Relaxed structures: P3221 SiO2(01-11) on Fd-3m C(110)

1 cell of SiO2(01-11) on 4 of C(110), with [2-1-10] along [1-10]; the film is strained by +4.0% and +3.3% in the plane and −1.1% along its normal. The learned potential PET-MAD placed the film on the substrate, for up to three pairs of terminations. DFT then relaxed up to 6 Å on each side of the interface, with the rest of the substrate held and the rest of the film rigid, and the same atoms of each slab alone.

The strained slab of P3221 SiO2(01-11) alone (36 O and 18 Si atoms), relaxed in r2SCAN+rVV10:
54
Lattice="-5.0329 0 0 -2.5165 -7.1176 0 0 0 32" pbc="T T F"
O -4.181 -5.357 6.714
O -2.095 -3.358 7.542
O -1.174 -0.786 7.63
Si -3.511 -4.143 7.675
O -4.568 -2.92 7.696
Si -4.246 -6.422 8.004
Si -0.974 -2.334 8.144
O -5.611 -6.612 8.881
O -3.367 -5.296 8.866
O -0.936 -2.27 9.757
Si -5.887 -6.588 10.512
O -3.899 -3.582 10.794
O -3.944 -0.938 10.923
O -6.939 -5.455 10.965
Si -4.862 -2.287 10.956
O -4.473 -6.214 11.229
Si -3.393 -4.998 11.434
O -5.755 -2.418 12.286
O -3.24 -4.673 13.019
Si -0.896 -2.166 13.872
O -6.401 -6.228 14.052
O -1.994 -0.995 14.106
Si -2.28 -4.9 14.294
O -1.368 -3.572 14.539
O -4.51 -1.684 14.482
Si -3.412 -0.516 14.718
O -3.238 -5.128 15.571
O -3.24 -0.266 16.305
Si -3.413 -4.876 17.158
O -1.368 -1.82 17.337
O -4.51 -3.706 17.391
Si -2.28 -0.493 17.58
O -3.884 -6.282 17.825
O -1.994 -4.394 17.767
Si -5.928 -3.226 18.003
O -3.238 -0.721 18.857
O -5.756 -2.976 19.59
Si -3.477 -0.412 20.421
O -7.2 -6.506 20.529
O -3.778 -4.473 20.468
Si -4.806 -3.292 20.833
O -4.639 -6.987 21.065
Si -3.461 -5.874 21.263
O -3.949 -1.846 21.34
O -5.777 -3.755 21.997
O -3.237 -5.529 22.787
Si -3.663 -1.603 23.278
O -3.823 -0.039 23.363
Si -6.091 -3.338 23.544
O -2.211 -2.196 23.452
O -4.74 -2.545 23.972
Si -2.335 -6.01 24.117
O -6.444 -4.646 24.363
O -3.126 -6.608 25.287
